Relaxed structures: Pnma GeSe(001) on C2/c GdNbO4(010)

2 cells of GeSe(001) on 3 of GdNbO4(010), with [010] along [102]; the film is strained by +2.0% and −3.6% in the plane and +0.6% along its normal. The learned potential PET-MAD placed the film on the substrate, for up to three pairs of terminations. DFT then relaxed up to 6 Å on each side of the interface, with the rest of the substrate held and the rest of the film rigid, and the same atoms of each slab alone.

The strained slab of Pnma GeSe(001) alone (40 Ge and 40 Se atoms), relaxed in r2SCAN+rVV10:
80
Lattice="5.4927 5.3099 0 -9.7922 5.3099 0 0 0 38.4" pbc="T T F"
Ge -2.826 1.804 7.548
Ge -0.081 4.46 7.548
Se -4.319 3.43 8.838
Se -1.574 6.086 8.838
Se -0.775 2.412 8.925
Se 1.971 5.066 8.924
Ge -8.821 5.838 9.405
Ge -6.074 8.493 9.404
Ge -2.628 4.46 10.519
Ge 0.118 7.114 10.519
Se 2.122 2.081 11.075
Se 4.868 4.735 11.075
Se -4.3 6.28 11.153
Se -1.554 8.935 11.153
Ge 0.367 3.903 11.691
Ge 3.114 6.559 11.69
Ge -5.876 5.154 12.852
Ge -3.13 7.809 12.852
Se -0.773 2.342 13.372
Se 1.973 4.997 13.372
Se -4.178 3.37 13.521
Se -1.432 6.025 13.521
Ge -8.882 5.841 13.993
Ge -6.135 8.496 13.993
Ge -2.616 4.511 15.218
Ge 0.13 7.166 15.218
Se 2.092 2.046 15.688
Se 4.839 4.701 15.688
Se -4.304 6.311 15.825
Se -1.558 8.966 15.825
Ge 0.397 3.837 16.287
Ge 3.144 6.492 16.287
Ge -5.87 5.169 17.519
Ge -3.124 7.824 17.519
Se -0.781 2.325 17.983
Se 1.965 4.98 17.983
Se -4.178 3.37 18.12
Se -1.432 6.025 18.12
Ge -8.882 5.841 18.592
Ge -6.135 8.496 18.592
Ge -2.616 4.511 19.817
Ge 0.13 7.166 19.817
Se 2.092 2.046 20.287
Se 4.839 4.701 20.287
Se -4.304 6.311 20.424
Se -1.558 8.966 20.424
Ge 0.397 3.837 20.886
Ge 3.144 6.492 20.886
Ge -5.87 5.169 22.118
Ge -3.124 7.824 22.118
Se -0.781 2.325 22.582
Se 1.965 4.98 22.582
Se -4.178 3.37 22.719
Se -1.432 6.025 22.719
Ge -8.882 5.841 23.191
Ge -6.135 8.496 23.191
Ge -2.616 4.511 24.416
Ge 0.13 7.166 24.416
Se 2.092 2.046 24.886
Se 4.839 4.701 24.886
Se -4.304 6.311 25.023
Se -1.558 8.966 25.023
Ge 0.386 3.816 25.556
Ge 3.132 6.471 25.556
Ge -5.908 5.218 26.701
Ge -3.161 7.873 26.701
Se -0.782 2.287 27.239
Se 1.964 4.942 27.239
Se -4.173 3.415 27.352
Se -1.427 6.07 27.352
Ge -8.905 5.779 27.922
Ge -6.158 8.434 27.922
Ge -2.559 4.503 29.002
Ge 0.188 7.158 29.002
Se 1.942 2.091 29.581
Se 4.688 4.746 29.581
Se -4.286 6.371 29.552
Se -1.54 9.026 29.552
Ge -6.353 5.788 30.893
Ge -3.607 8.443 30.893
